Relaxed point defects in KGeBr3 (Pnma)

Each is one defect in a periodic cell, named by the atoms that it adds and removes. Nearby atoms may have rearranged, and its site needn't be the most stable one. Unless it was free, the lattice is the bulk crystal's, which may come from another functional.

One interstitial H atom (Br36Ge12HK12, charge +1), loosely relaxed in r2SCAN:
61
Lattice="-7.8278 0 7.4519 0 -10.7895 7.4519 7.8278 10.7895 7.4519" pbc="T T T"
Br -1.618 0.551 2.413
K 0.679 2.689 3.603
K -0.638 -2.638 3.944
Br 1.655 -0.52 5.021
Br -2.322 -4.948 6.133
Br -2.285 -0.379 6.152
Br -0.045 -8.166 6.822
Br 0.019 2.736 6.887
K -4.523 -2.637 7.088
Ge -0.073 -5.284 7.315
Ge -0.152 -0.016 7.527
K -3.214 2.71 7.692
K 4.438 2.772 7.884
Br 0.074 -2.734 8.109
Br 2.514 0.393 8.94
Br 2.499 5.118 8.938
Br 2.452 -5.926 8.991
Br -5.354 0.547 8.972
Br -1.386 0.443 9.699
Br -1.406 4.936 9.668
Br -1.652 -5.998 9.86
Br 6.178 4.939 9.855
Br -3.859 -2.739 10.323
Br 4.018 -2.733 10.407
K 0.776 2.727 10.6
Br 4.03 8.099 10.6
Ge -3.903 -5.585 10.998
Ge -4.056 -0.231 11.044
Ge 3.97 5.463 11.032
Ge 3.781 -5.212 11.086
Ge 3.975 0.15 11.083
K -0.691 -2.852 11.31
Br 3.746 2.66 11.818
Br -4.094 -8.093 11.944
Br -3.782 2.638 12.034
Br 1.653 -4.884 12.498
Br -6.462 -4.895 12.692
Br 1.382 -0.657 12.67
H -2.13 2.655 12.713
Br 1.408 5.973 12.71
Br -2.296 -0.779 13.507
Br -0.703 2.665 13.489
Br -2.317 -4.997 13.598
Br 5.535 -0.438 13.561
Br -2.283 6.121 13.572
K -4.586 -2.788 14.689
Ge -0.125 -0.23 14.673
K 3.306 -2.603 14.787
Ge -0.097 5.617 14.76
Ge -0.172 -5.404 14.938
K 4.599 2.676 15
Br 0.133 -2.604 15.63
Br 0.207 7.983 15.654
Br 2.482 0.561 16.412
Br 2.451 4.73 16.42
Br -1.664 0.553 17.281
Ge 3.965 0.163 18.46
K 0.549 2.705 18.499
K -0.67 -2.651 18.806
Br 1.394 -0.463 20.111
Ge -0.036 0.029 22.177

One interstitial H atom (Br36Ge12HK12, charge -1), relaxed in r2SCAN:
61
Lattice="-7.8278 0 7.4519 0 -10.7895 7.4519 7.8278 10.7895 7.4519" pbc="T T T"
K 0.868 2.686 3.704
K -0.584 -2.725 3.936
Ge -3.971 0.059 3.925
Br 1.47 -0.561 5.206
Br -2.47 -4.654 6.015
Br -2.452 -0.474 5.972
Br 0.032 2.732 6.825
K -4.639 -2.524 7.318
Ge 0.269 -6.404 7.54
Ge 0.229 -0.233 7.461
Ge 0.238 -9.735 7.586
Ge 0.102 5.269 7.59
K -3.069 2.571 7.674
K 4.571 2.702 7.884
Br 0.181 -2.747 8.023
H 0.609 -8.063 8.094
Br 2.392 0.294 8.732
Br 2.292 4.897 8.859
Br -5.315 0.535 8.977
Br -1.383 -9.922 9.514
Br -1.32 -6.161 9.493
Br -1.396 4.832 9.658
Br -1.524 0.408 9.936
Br 6.196 4.968 9.962
Br 4.039 -2.851 10.435
Br -3.658 -2.802 10.434
Br 4.106 7.984 10.457
K 0.479 2.672 11.149
Ge 3.934 -5.27 11.246
Ge -3.925 -5.243 11.189
K -0.513 -2.769 11.269
Ge 4.101 5.567 11.349
Ge -3.662 0.087 11.372
Ge 3.845 -0.023 11.458
Br 3.563 2.529 11.831
Br -4.191 -8.217 12.028
Br -3.786 2.561 12.089
Br -6.079 -4.844 12.444
Br 1.658 -4.933 12.451
Br 1.569 -0.588 12.537
Br 1.331 6.051 12.685
Br 6.877 2.732 13.191
Br -2.372 -4.928 13.265
Br -2.35 -0.641 13.507
Br 5.242 -0.571 13.501
Br -2.474 5.983 13.486
Br -0.095 2.666 14.392
K -4.49 -2.854 14.687
K 3.165 -2.755 14.763
Ge 0.033 5.726 14.881
K 4.244 2.778 15.039
Ge 0.025 0.035 15.082
Br 0.018 8.197 15.544
Br 0.063 -2.699 15.685
Br 2.328 5.158 16.167
Br -5.215 -5.996 16.308
Br 2.374 0.41 16.257
Br -1.395 0.5 17.218
K 0.771 2.821 17.932
K -0.689 -2.523 18.866
Br 1.694 -0.526 19.964

One interstitial H atom (Br36Ge12HK12, atomic moments summing to 0.7 μB), loosely relaxed in r2SCAN:
61
Lattice="-7.8278 0 7.4519 0 -10.7895 7.4519 7.8278 10.7895 7.4519" pbc="T T T"
Br -1.603 0.503 2.348
K 0.617 2.619 3.565
Ge -3.748 -0.009 3.697
K -0.667 -2.758 3.876
Br 1.404 -0.511 5.126
Br -2.482 -0.473 5.912
Br -2.269 -4.929 6.134
Br -0.016 -8.184 6.748
Br -0.01 2.648 6.798
K -4.539 -2.759 7.181
Ge 0.156 0.196 7.274
Ge -0.155 -5.277 7.558
K -3.249 2.587 7.607
K 4.541 2.666 7.655
Br 0.02 -2.794 8.123
Br 2.361 0.403 8.686
Br -5.529 0.466 8.779
Br 2.456 4.843 8.92
Br 2.526 -5.887 8.961
Br -1.416 -5.929 9.682
Br 6.447 4.878 9.715
Br -1.441 4.744 9.811
Br -1.588 0.482 9.866
Br -3.755 -2.61 10.391
Br 4.044 8.25 10.441
Br 4.02 -2.629 10.58
K 0.774 2.548 10.882
Ge 3.712 5.336 11.04
Ge -4.09 -5.416 11.092
Ge -3.722 -0.089 11.21
Ge 3.652 -5.482 11.27
K -0.554 -2.76 11.3
Ge 3.852 -0.13 11.259
Br 3.873 2.799 11.787
Br -4.027 -7.946 11.862
Br -4.073 2.741 11.901
Br -6.222 -4.888 12.435
Br 1.623 -0.548 12.478
Br 1.585 5.821 12.465
Br 1.564 -4.999 12.591
Br -2.235 -5.025 13.302
Br -2.437 -0.692 13.385
Br 5.292 -0.437 13.405
Br -2.3 5.775 13.622
Br -0.171 2.545 14.068
K -4.678 -2.766 14.66
K 3.381 -2.818 14.655
Ge -7.643 -10.668 14.78
Ge 0.076 0.18 15.01
K 4.611 2.696 15.003
Ge -0.114 5.417 15.031
Ge -1.122 -4.403 15.486
Br 0.086 7.961 15.543
H -2.313 -3.515 15.921
Br 0.557 -2.68 16.183
Br 2.291 0.668 16.216
Br 2.51 4.872 16.344
Br -1.426 0.597 17.067
K 0.668 2.683 18.46
K -0.71 -2.729 19.206
Br 1.464 -0.487 20.077
